Relaxed crystal structures

ZnAl2Se4 (C2/m), relaxed in r2SCAN:
{"group": "I2/m", "cell": {"a": 6.304, "b": 3.728, "c": 12.233, "beta": 90.44}, "sites": [["Zn", "2a", 0, 0, 0], ["Al", "4i", 0.9831, 0, 0.2641], ["Se", "4i", 0.3416, 0, 0.3602], ["Se", "4i", 0.3227, 0, 0.8736]]}

ZnAl2Se4 (Cmcm), relaxed in r2SCAN:
{"group": "Cmcm", "cell": {"a": 3.686, "b": 12.085, "c": 12.58}, "sites": [["Zn", "4c", 0, 0.4104, 0.25], ["Al", "8f", 0, 0.1402, 0.0665], ["Se", "4c", 0, 0.0438, 0.25], ["Se", "8f", 0, 0.225, 0.6157], ["Se", "4b", 0, 0.5, 0]]}

ZnAl2Se4 (P-42m), relaxed in r2SCAN:
{"group": "P-42m", "cell": {"a": 5.387, "c": 6.108}, "sites": [["Zn", "1d", 0.5, 0.5, 0], ["Al", "1a", 0, 0, 0], ["Al", "1c", 0, 0, 0.5], ["Se", "4n", 0.2396, 0.2396, 0.2472]]}

ZnAl2Se4 (C2/m), relaxed in r2SCAN:
{"group": "C2/m", "cell": {"a": 13.149, "b": 3.686, "c": 6.477, "beta": 107.74}, "sites": [["Zn", "2a", 0, 0, 0], ["Al", "4i", 0.2479, 0, 0.7699], ["Se", "4i", 0.1458, 0, 0.3354], ["Se", "4i", 0.6283, 0, 0.8463]]}

MgAl2Se4 (C2/m), relaxed in r2SCAN:
{"group": "C2/m", "cell": {"a": 12.855, "b": 3.711, "c": 6.393, "beta": 100.37}, "sites": [["Mg", "2a", 0, 0, 0], ["Al", "4i", 0.2547, 0, 0.7452], ["Se", "4i", 0.1383, 0, 0.3747], ["Se", "4i", 0.6352, 0, 0.8855]]}
